Relaxed structures: amorphous Zr51Bi29Nb20 oxide

A learned potential made each cell by melting and quenching, and DFT then relaxed it at 0 K.

A cell of the glass, with its volume free (Bi9Nb7O65Zr17), relaxed in r2SCAN+rVV10:
98
Lattice="11.0962 0 0 0 11.0962 0 0 0 11.0962" pbc="T T T"
O 1.028 7.974 0.034
Zr 10.427 0.863 0.066
Bi 4.716 6.706 0.227
Zr 7.534 9.357 0.188
O 7.362 7.073 0.325
O 5.465 9.497 0.251
O 5.607 1.656 0.548
O 8.324 2.312 0.536
O 3.389 11.095 0.857
Nb 8.945 3.981 1.125
O 1.006 1.439 1.252
Bi 3.083 2.132 1.347
Zr 1.719 9.437 1.305
O 9.073 8.736 1.43
O 3.519 8.152 1.589
O 9.714 0.659 1.891
O 9.952 5.754 1.948
O 7.33 10.667 1.874
O 7.456 4.59 2.089
O 1.692 5.416 2.099
Zr 8.353 6.921 2.128
O 10.409 3.288 2.158
O 4.635 5.872 2.222
Zr 4.816 9.697 2.214
Bi 6.699 1.584 2.401
O 6.438 8.295 2.383
O 0.307 10.103 2.838
O 4.896 0.527 2.958
O 5.105 3.245 2.951
O 1.411 7.948 2.952
O 2.861 10.103 3.144
Zr 9.096 10.166 3.09
Zr 0.187 1.344 3.214
O 2.419 2.077 3.446
Zr 0.183 4.816 3.423
Zr 2.957 6.494 3.357
Nb 5.833 4.787 3.597
O 7.271 6.349 3.864
O 8.975 8.075 3.863
Nb 6.771 8.224 4.297
O 4.914 8.902 4.298
O 9.7 0.545 4.364
Nb 1.485 9.259 4.421
Zr 3.433 0.554 4.488
O 0.21 3.042 4.481
O 7.521 9.904 4.503
O 2.039 4.949 4.582
O 1.237 0.333 4.844
O 4.615 5.772 4.762
O 10.583 5.928 4.897
O 2.453 7.634 5.087
O 6.55 4.144 5.207
O 5.169 0.064 5.479
O 11.04 9.025 5.489
Zr 1.934 3.203 5.632
O 2.918 10.042 5.84
Bi 9.619 7.459 5.872
O 3.599 2.069 5.954
O 6.183 7.707 6.076
Nb 4.976 9.401 6.332
Bi 10.522 0.376 6.566
Zr 5.903 5.486 6.685
O 0.541 2.357 7.027
Bi 5.423 1.594 7.095
Bi 2.359 6.635 7.099
O 6.612 9.944 7.208
O 3.851 8.35 7.424
O 2.41 4.044 7.454
O 8.565 0.904 7.689
O 5.491 3.787 7.736
O 7.522 5.916 7.776
O 9.568 9.427 7.8
O 4.282 5.918 7.89
Zr 2.475 9.924 8.041
O 4.357 10.889 7.962
O 1.256 8.239 8.222
Nb 7.991 10.381 8.394
O 0.728 10.833 8.378
Nb 0.766 3.282 8.738
O 0.28 5.012 8.779
Zr 3.882 4.179 9.074
O 4.596 1.978 9.283
O 7.509 8.532 9.377
Zr 8.197 6.589 9.537
Zr 10.933 9.068 9.505
O 10 7.28 9.638
O 6.728 0.001 9.766
O 10.616 2.405 9.858
O 2.228 3.145 9.939
O 3.099 9.749 9.888
Bi 6.618 2.726 10.045
O 9.197 10.422 10.229
Zr 4.639 11.032 10.18
O 2.953 5.771 10.34
O 5.386 4.502 10.48
O 8.812 4.845 10.584
O 0.528 10.357 11.005
Bi 0.896 5.883 11.051

A cell of the glass, with its volume free (Bi10Nb6O64Zr17), relaxed in r2SCAN+rVV10:
97
Lattice="11.1651 0 0 0 11.1651 0 0 0 11.1651" pbc="T T T"
O 3.193 1.673 0.123
O 6.545 2.611 0.106
O 2.019 5.182 0.071
Bi 1.094 1.072 0.288
O 0.581 8.985 0.348
O 8.834 9.915 0.266
Nb 5.195 1.409 0.603
Bi 3.834 7.74 0.564
O 8.979 1.579 0.901
Zr 6.104 4.718 1.009
O 6.587 0.007 1.064
O 4.369 3.484 1.091
O 2.316 10.611 1.545
Zr 9.465 3.452 1.742
O 5.161 6.459 1.704
O 0.475 2.572 1.819
Zr 1.189 5.588 1.938
O 10.43 5.197 1.972
O 7.743 4.291 2.09
O 4.543 9.022 2.08
Bi 8.697 10.946 2.148
O 2.03 7.423 2.2
Nb 0.732 9.417 2.161
O 10.993 11.131 2.229
O 4.768 1.27 2.461
O 2.476 4.505 2.824
O 10.357 8.58 2.808
O 7.519 8.538 2.865
Zr 3.701 3.027 3.118
Bi 9.025 6.932 3.14
Zr 5.749 7.817 3.327
Bi 3.598 10.638 3.252
O 5.478 3.977 3.421
O 9.535 2.198 3.519
O 2.288 1.526 3.685
Nb 0.365 1.906 3.74
O 1.824 9.287 3.838
O 0.568 6.222 4.025
O 4.095 6.689 4.415
O 6.768 6.395 4.519
Zr 2.186 7.322 4.468
O 0.477 3.43 4.747
O 5.219 9.251 4.679
O 0.1 0.412 4.942
O 3.562 3.601 5.133
Zr 5.218 5.048 5.056
O 9.127 4.486 5.235
O 9.557 7.018 5.272
Bi 8.121 2.592 5.375
O 7.83 11.03 5.512
Zr 10.895 5.267 5.72
O 1.899 5.765 6.099
Zr 6.333 9.923 6.142
O 2.02 8.467 6.227
O 6.81 4.43 6.283
Bi 2.393 0.102 6.434
Zr 8.012 6.181 6.363
Bi 9.905 10.869 6.405
O 4.812 0.227 6.677
O 7.055 8.077 6.711
O 9.644 1.817 6.763
Nb 2.606 4.131 6.78
O 4.459 4.799 7.029
O 2.236 2.183 7.108
O 0.476 4.054 7.315
O 6.505 2.118 7.424
O 0.6 0.166 7.64
O 9.613 5.85 7.64
O 4.283 7.512 8.019
Nb 2.636 8.319 7.961
Zr 0.286 2.139 8.13
Zr 5.932 4.016 8.297
O 6.988 5.981 8.312
O 6.083 9.949 8.263
O 2.888 10.11 8.314
Nb 5.545 0.842 8.372
O 2.656 4.671 8.653
Zr 6.221 7.818 8.67
O 4.539 2.433 8.978
O 7.842 3.695 8.994
O 1.384 7.463 9.05
O 7.38 0.598 9.348
O 10.202 1.364 9.491
Bi 0.687 5.407 9.456
O 7.971 8.453 9.513
Zr 8.622 5.537 9.736
O 1.316 2.757 9.823
Bi 10.186 8.836 10.012
Zr 8.519 2.131 10.148
O 5.06 4.724 10.097
O 5.067 0.174 10.257
Zr 3.294 3.616 10.389
O 10.14 6.777 10.476
O 5.527 8.507 10.523
Zr 6.898 10.066 10.513
O 9.514 3.935 10.833
O 7.286 5.911 11.061

A cell of the glass, with its volume free (Bi9Nb7O65Zr17), relaxed in r2SCAN+rVV10:
98
Lattice="11.0174 0 0 0 11.0174 0 0 0 11.0174" pbc="T T T"
Zr 3.509 8.045 0.03
O 0.683 3.593 0.059
Bi 6.044 5.363 0.248
Zr 2.714 2.939 0.405
O 4.897 3.432 0.416
O 8.09 9.714 0.401
Zr 5.13 10.937 0.385
Zr 0.802 0.13 0.849
Bi 9.413 3.296 0.812
O 9.904 1.058 1.207
O 4.429 6.586 1.248
Zr 9.144 8.213 1.189
O 9.381 5.986 1.309
O 1.975 7.431 1.486
O 4.691 9.364 1.582
O 10.731 9.571 1.68
O 6.488 0.424 1.893
O 4.205 1.334 1.947
O 1.688 1.722 1.867
O 2.575 4.108 2.134
O 6.733 4.644 2.098
O 7.246 7.794 2.116
Zr 6.084 2.594 2.19
O 8.08 2.405 2.556
O 10.702 3.98 2.613
Zr 3.034 6.03 2.73
O 1.971 10.325 2.675
Zr 6.404 9.537 2.879
O 9.931 7.743 3.034
Zr 0.906 8.485 3.001
Nb 10.105 5.775 3.111
Zr 9.154 0.853 3.21
Nb 3.279 0.485 3.364
Zr 1.319 3.111 3.526
O 0.884 6.334 3.617
O 8.228 10.161 3.594
O 4.717 5.514 3.801
Bi 6.752 6.256 3.782
O 3.022 7.874 3.856
O 10.956 1.43 3.998
O 5.577 2.78 4.011
O 4.751 10.513 4.114
O 5.692 8.241 4.338
O 2.791 1.893 4.429
O 8.998 5.476 4.485
O 2.479 4.753 4.553
O 0.276 9.14 4.808
O 8.655 1.584 5.226
Nb 3.99 8.793 5.199
O 0.472 3.594 5.372
Bi 4.37 4.192 5.473
O 2.75 10.347 5.516
Bi 6.61 1.524 5.89
Zr 10.571 1.885 6.045
Bi 1.151 5.619 6.114
O 5.898 5.793 6.145
O 6.95 10.449 6.167
O 2.222 7.928 6.254
Nb 1.208 9.475 6.396
Bi 8.892 9.47 6.575
O 10.592 10.889 6.567
O 4.71 8.389 6.873
O 3.128 5.459 6.992
O 9.84 3.147 7.468
O 1.196 1.904 7.552
O 6.966 2.489 7.831
Nb 5.95 6.534 7.846
O 11.001 8.525 7.751
O 4.555 1.202 7.851
O 7.039 8.058 7.905
Bi 5.93 9.938 8.144
O 1.909 10.162 8.216
O 8.361 10.378 8.437
O 5.087 4.436 8.529
O 7.438 5.634 8.49
Zr 2.675 0.964 8.61
O 1.203 4.872 8.587
Zr 8.305 3.828 8.673
Nb 3.262 5.09 8.917
Zr 0.259 2.984 9.083
O 3.118 3.133 9.203
Zr 5.42 2.48 9.339
O 4.528 6.725 9.282
Nb 0.668 8.955 9.506
O 9.848 4.649 9.708
O 1.96 7.482 9.651
O 9.455 2.091 9.781
O 6.549 0.76 10.1
O 4.697 9.407 10.054
O 10.665 10.504 10.104
Zr 8.679 0.181 10.2
O 1.394 1.446 10.215
O 7.178 3.468 10.348
O 3.904 1.204 10.415
O 10.361 7.91 10.471
Bi 0.49 5.829 10.647
O 2.796 5.126 10.746
O 2.002 9.708 10.913

A cell of the glass, with its volume free (Bi11Nb7O68Zr17), relaxed in r2SCAN+rVV10:
103
Lattice="11.216 0 0 0 11.216 0 0 0 11.216" pbc="T T T"
Zr 6.003 10.014 0.21
Zr 2.25 4.168 0.358
O 4.345 0.127 0.47
O 4.187 5.091 0.49
Bi 6.578 3.013 0.621
Zr 9.054 8.544 0.646
O 7.021 0.861 0.661
O 2.249 2.126 0.879
O 0.211 3.404 0.857
Bi 10.032 5.007 0.92
Bi 6.103 6.777 1.297
O 9.779 0.631 1.504
Nb 0.245 1.563 1.46
O 7.711 9.802 1.476
O 5.102 8.942 1.68
O 1.555 11.186 1.754
Nb 3.542 1.013 1.871
O 8.411 6.975 1.89
O 4.77 2.483 1.988
O 10.482 8.683 2.153
O 9.025 3.453 2.282
O 2.343 4.665 2.402
O 10.994 5.961 2.565
O 6.007 4.893 2.858
O 2.11 8.147 3.036
O 0.144 1.978 3.235
Bi 0.788 9.778 3.221
O 4.088 11.036 3.226
Zr 4.148 4.103 3.294
Bi 7.815 10.98 3.284
Zr 1.592 6.22 3.545
O 6.17 7.315 3.581
Zr 9.594 7.373 3.665
O 2.987 2.193 3.752
Bi 4.584 8.856 3.784
O 8.818 5.411 4.041
Nb 9.015 3.318 4.128
O 3.627 5.992 4.214
O 9.039 9.516 4.286
Nb 6.942 5.81 4.402
O 8.994 1.426 4.621
O 6.389 9.827 4.597
O 7.233 3.658 4.783
O 0.09 7.207 4.841
Bi 1.124 2.541 5.206
O 4.59 3.729 5.228
O 1.617 4.855 5.222
O 8.164 7.331 5.246
Bi 4.082 1.084 5.283
O 10.42 3.754 5.263
O 2.462 10.938 5.464
O 6.112 5.691 6.032
Zr 7.776 9.102 6.121
Zr 3.473 5.369 6.248
O 7.332 0.015 6.632
Zr 9.196 0.862 6.608
O 0.046 0.963 6.733
O 2.915 2.288 6.74
Zr 6.372 3.687 6.728
Bi 11.101 5.753 6.661
O 3.937 7.304 6.663
Bi 1.213 9.729 6.724
O 8.288 2.721 6.945
O 9.538 9.972 6.917
O 5.674 1.874 7.448
O 5.794 9.355 7.382
O 1.824 5.727 7.589
O 4.542 4.332 7.767
O 0.117 7.688 8.017
O 8.238 8.076 7.978
O 2.771 9.15 8.131
Nb 5.997 11.181 8.081
O 11.048 3.147 8.35
Nb 4.517 8.036 8.31
O 7.182 4.558 8.387
O 4.236 0.282 8.616
Zr 3.791 2.385 8.573
O 0.438 10.464 8.639
O 9.339 1.126 8.698
Zr 8.976 3.45 8.718
O 9.554 5.368 8.749
O 5.866 6.786 8.733
Zr 9.956 8.988 8.748
Nb 0.277 1.372 8.775
O 2.053 1.431 9.231
Zr 7.876 6.507 9.303
O 3.499 6.721 9.434
Zr 1.454 6.824 9.473
O 7.008 10.99 9.603
O 2.978 3.911 9.722
Zr 4.923 5.048 9.776
O 5.378 2.978 10.035
O 4.667 9.212 9.961
Bi 2.555 10.204 10.066
O 9.579 7.438 10.235
O 9.5 10.028 10.448
O 1.373 8.459 10.512
O 10.99 1.195 10.625
O 8.549 2.812 10.595
Zr 8.839 0.725 10.82
O 6.839 5.404 10.816
O 0.928 5.588 10.948
O 7.114 8.168 10.883

A cell of the glass, with its volume free (Bi9Nb7O65Zr17), relaxed in r2SCAN+rVV10:
98
Lattice="11.0312 0 0 0 11.0312 0 0 0 11.0312" pbc="T T T"
O 4.712 0.562 0.304
O 0.384 2.544 0.35
O 7.161 5.371 0.582
O 8.821 3.399 0.748
Zr 7.222 7.503 0.651
O 5.142 7.03 0.902
O 2.846 2.539 1.022
O 10.596 10.994 1.025
O 0.771 5.076 1.061
O 8.391 9.123 1.117
Nb 1.179 0.87 1.152
Nb 4.689 2.289 1.267
O 6.863 1.894 1.747
Bi 4.136 9.764 1.709
O 5.234 4.123 1.82
O 2.596 7.247 1.777
O 10.942 8.014 1.92
Zr 10.57 3.568 1.977
O 2.347 10.88 2.206
Zr 7.38 3.894 2.28
Zr 9.908 9.6 2.381
O 6.078 10.268 2.512
O 9.634 5.651 2.56
Zr 0.861 6.45 2.711
O 0.593 1.955 2.813
O 7.293 7.138 2.787
O 4.617 1.441 2.944
Bi 4.384 6.501 3.111
O 9.044 3.057 3.246
Nb 6.708 0.797 3.344
O 0.667 4.482 3.626
O 8.384 0.14 3.681
O 4.29 8.625 3.703
O 3.282 3.542 3.851
Nb 8.75 6.711 3.924
O 10.993 10.526 3.89
O 6.543 2.743 4.109
O 8.972 8.732 4.068
O 2.415 6.276 4.226
O 7.74 4.99 4.353
O 10.787 6.96 4.579
Zr 0.773 1.267 4.734
Nb 2.075 4.482 4.894
Zr 4.426 2.18 5.001
O 2.817 0.993 5.077
Bi 5.996 8.839 5.106
O 5.805 0.492 5.162
O 5.435 6.723 5.226
Zr 8.524 3.072 5.275
Zr 9.539 10.344 5.428
O 9.794 1.483 5.459
O 1.141 2.989 5.827
O 8.406 6.91 5.89
Bi 2.637 9.804 5.93
O 3.817 3.993 6.169
O 0.475 10.871 6.303
O 1.036 5.422 6.477
Bi 6.749 5.681 6.467
Nb 0.127 7.136 6.501
O 7.822 10.353 6.629
O 7.153 2.603 6.665
O 9.479 4.144 6.671
O 10.035 8.81 6.712
O 4.581 9.117 6.741
O 1.624 8.063 6.854
Zr 6.638 0.814 7.316
O 4.628 1.786 7.255
Zr 0.192 3.781 7.582
O 6.68 7.68 7.661
O 2.554 10.757 7.889
Nb 3.986 3.474 8.016
Zr 8.599 8.205 8.133
O 10.174 6.757 8.151
O 0.299 1.971 8.393
O 2.262 4.181 8.421
Bi 0.438 10.936 8.538
O 5.38 4.495 8.679
Zr 5.152 8.598 8.726
O 5.55 10.731 8.735
O 7.726 1.373 9.061
O 8.907 9.815 9.244
Zr 3.712 0.351 9.463
O 11.026 4.474 9.535
O 4.586 6.807 9.458
O 3.404 2.38 9.563
Bi 7.88 3.355 9.812
O 8.266 7.146 9.92
O 1.298 7.286 9.954
O 3.591 9.214 10.027
Bi 10.485 6.366 10.417
O 6.345 8.927 10.426
O 1.848 0.335 10.462
Zr 1.811 3.748 10.498
O 5.889 3.079 10.692
Bi 7.603 10.696 10.672
Zr 5.274 5.145 10.78
Zr 3.026 7.32 10.774
O 3.249 5.124 10.959

A cell of the glass, with its volume free (Bi10Nb6O64Zr17), relaxed in r2SCAN+rVV10:
97
Lattice="10.9746 0 0 0 10.9746 0 0 0 10.9746" pbc="T T T"
O 2.826 2.459 0.042
O 7.671 7.001 0.204
Nb 1.807 9.637 0.188
O 8.186 9.892 0.193
O 6.044 3.57 0.372
Zr 10.47 4.073 0.411
Nb 9.23 0.384 0.593
O 3.383 10.579 0.583
O 9.25 2.334 0.75
O 0.05 6.138 0.916
O 0.037 10.482 0.889
Zr 2.18 6.558 1.012
O 5.695 9.41 0.954
O 8.397 4.554 1.083
O 4.196 5.681 1.296
O 7.074 1.179 1.359
Zr 7.301 8.39 1.561
O 1.358 8.479 1.724
Nb 7.41 2.99 1.838
O 0.802 3.712 1.857
O 9.389 8.284 1.907
Bi 2.138 1.796 2.085
Zr 5.536 10.914 2.383
O 9.399 0.214 2.552
O 4.196 1.337 2.682
Zr 10.777 9.573 2.884
O 2.221 6.019 3.016
O 6.391 7.187 2.996
O 6.068 3.648 3.072
O 7.256 9.801 3.2
O 8.538 2.581 3.437
O 3.116 3.36 3.409
Bi 4.945 5.56 3.369
Bi 9.432 6.458 3.369
O 1.582 10.51 3.501
O 4.724 9.595 3.704
Nb 1.616 4.487 4.014
O 6.33 1.029 4.079
O 10.851 7.931 4.213
Bi 2.875 8.658 4.205
Zr 8.321 0.495 4.339
O 0.605 2.668 4.435
O 10.791 5.077 4.416
Zr 4.75 2.246 4.614
O 8.332 7.681 4.703
O 10.076 10.321 4.694
Zr 6.446 8.588 4.787
Zr 9.643 3.436 4.984
O 8.145 4.893 5.033
O 4.676 7.463 5.26
Bi 1.035 0.594 5.444
O 3.233 1.23 5.488
O 2.357 4.919 5.596
O 4.719 3.917 5.767
O 7.877 9.975 5.845
O 9.179 1.666 5.913
Zr 9.695 8.666 6.009
O 2.808 9.815 5.957
O 5.462 1.311 6.559
O 5.473 9.636 6.575
O 6.957 7.745 6.75
O 0.388 9.545 6.809
Bi 7.87 5.777 6.931
O 9.896 6.754 6.915
Nb 4.019 10.939 6.941
O 10.036 3.853 7.044
Nb 3.743 4.742 7.229
Zr 4.741 7.672 7.359
O 5.459 5.749 7.485
O 3.05 6.466 7.547
O 0.414 1.192 7.773
O 2.207 3.671 7.891
Zr 7.2 9.766 7.905
O 7.817 0.791 7.977
Bi 0.27 5.319 8.039
Zr 9.434 2.069 8.11
O 9.144 9.206 8.155
O 3.44 1.125 8.306
O 3.644 9.369 8.337
Bi 6.053 1.95 8.586
Zr 0.015 10.172 8.625
O 8.005 3.257 8.939
O 4.477 4.029 9.009
Zr 1.813 2.063 9.121
O 5.96 8.253 9.056
O 5.784 10.836 9.161
O 9.75 0.607 9.694
O 0.072 3.152 9.66
O 9.656 5.463 9.701
O 0.757 8.645 9.779
O 1.473 0.119 9.868
Bi 7.302 5.037 10.14
Zr 4.682 9.402 10.11
O 2.266 5.186 10.557
Bi 9.807 7.515 10.692
Zr 3.966 4.121 10.896
O 3.108 8.099 10.859
